Relaxed structures: F-43m CdS(110) on I-42d CuAlTe2(110)

2 cells of CdS(110) on 1 of CuAlTe2(110), with [1-1-2] along [1-11]; the film is strained by +2.6% and +2.0% in the plane and −2.4% along its normal. The learned potential PET-MAD placed the film on the substrate, for up to three pairs of terminations. DFT then relaxed up to 6 Å on each side of the interface, with the rest of the substrate held and the rest of the film rigid, and the same atoms of each slab alone.

The interface (9 Al, 22 Cd, 9 Cu, 22 S and 18 Te atoms), relaxed in r2SCAN+rVV10:
80
Lattice="7.3394 0 0 -2.4061 6.9338 0 0 0 53.76" pbc="T T F"
Te -0.092 2.566 7.023
Te 2.344 6.087 7.365
Cu 6.935 0.307 8.064
Al 1.873 3.648 8.156
Cu -0.842 3.397 9.317
Al 3.651 0.074 9.529
Te -1.187 5.999 9.537
Te 3.84 2.682 9.554
Te 0.058 2.599 11.616
Cu 2.492 3.472 11.599
Te 2.444 6.05 11.688
Al 4.923 6.899 11.659
Te 3.663 2.569 13.738
Cu 3.67 0 13.776
Al -1.203 3.467 13.776
Te -1.166 6.098 13.813
Cu 0 0 15.903
Te -0.007 2.569 15.941
Al 2.467 3.467 15.903
Te 2.504 6.098 15.865
Al 3.67 0 18.03
Cu -1.203 3.467 18.03
Te -1.21 6.036 17.993
Te 3.707 2.631 18.068
Te 0.047 2.626 20.111
Cu 2.491 3.446 20.188
Te 2.468 6.023 20.17
Al -2.401 6.923 20.16
Al 6.132 3.475 22.245
Cu 1.281 6.914 22.24
Te 3.664 2.557 22.303
Te -1.152 6.099 22.327
Te 2.525 6.116 24.315
Te 0.046 2.524 24.372
Al 2.516 3.536 24.475
Cu -2.358 6.834 24.48
Cd 3.409 0.089 26.446
S 3.475 2.746 26.39
S -1.397 6.245 26.436
Cd 5.907 3.736 26.472
Cd 7.093 0.188 28.437
S -0.198 2.754 28.482
Cd 2.18 3.692 28.451
S 2.288 6.236 28.512
Cd 3.402 0.205 30.498
S 3.476 2.768 30.454
Cd 5.878 3.672 30.491
S -1.391 6.228 30.485
Cd 7.094 0.195 32.499
S -0.18 2.758 32.497
Cd 2.221 3.662 32.499
S 2.287 6.225 32.497
Cd 3.424 0.195 34.522
S 3.49 2.758 34.52
Cd 5.891 3.662 34.522
S -1.383 6.225 34.52
Cd 7.094 0.195 36.544
S -0.18 2.758 36.542
Cd 2.221 3.662 36.544
S 2.287 6.225 36.542
Cd 3.424 0.195 38.567
S 3.49 2.758 38.565
Cd 5.891 3.662 38.567
S -1.383 6.225 38.565
Cd 7.094 0.195 40.59
S -0.18 2.758 40.587
Cd 2.221 3.662 40.59
S 2.287 6.225 40.587
Cd 3.391 0.22 42.551
S 3.46 2.782 42.634
Cd 5.858 3.687 42.551
S -1.413 6.249 42.634
S -0.206 2.777 44.588
S 2.261 6.244 44.588
Cd 7.059 0.221 44.724
Cd 2.186 3.688 44.724
Cd 3.058 0.454 46.135
Cd 5.524 3.921 46.135
S 3.396 2.824 46.749
S -1.477 6.291 46.749

The strained slab of F-43m CdS(110) alone (22 Cd and 22 S atoms), relaxed in r2SCAN+rVV10:
44
Lattice="7.3394 0 0 -2.4061 6.9338 0 0 0 33.6" pbc="T T F"
S 3.419 2.817 6.594
S -1.454 6.283 6.594
Cd 3.08 0.446 7.204
Cd 5.547 3.912 7.203
Cd 7.079 0.208 8.621
Cd 2.207 3.675 8.621
S -0.186 2.767 8.752
S 2.279 6.234 8.752
S 3.477 2.77 10.709
S -1.396 6.237 10.708
Cd 3.411 0.205 10.789
Cd 5.877 3.672 10.789
Cd 7.114 0.183 12.756
S -0.16 2.747 12.754
Cd 2.241 3.65 12.756
S 2.307 6.213 12.754
Cd 3.444 0.183 14.779
S 3.51 2.747 14.777
Cd 5.911 3.65 14.779
S -1.363 6.213 14.777
Cd 7.114 0.183 16.801
S -0.16 2.747 16.799
Cd 2.241 3.65 16.801
S 2.307 6.213 16.799
Cd 3.444 0.183 18.824
S 3.51 2.747 18.822
Cd 5.911 3.65 18.824
S -1.363 6.213 18.822
Cd 7.114 0.183 20.846
S -0.16 2.747 20.844
Cd 2.241 3.65 20.846
S 2.307 6.213 20.844
Cd 3.411 0.209 22.808
Cd 5.878 3.676 22.808
S 3.48 2.77 22.891
S -1.393 6.237 22.891
S -0.185 2.766 24.845
S 2.281 6.233 24.845
Cd 7.079 0.21 24.981
Cd 2.206 3.677 24.981
Cd 3.078 0.442 26.391
Cd 5.545 3.909 26.391
S 3.416 2.813 27.006
S -1.457 6.28 27.006
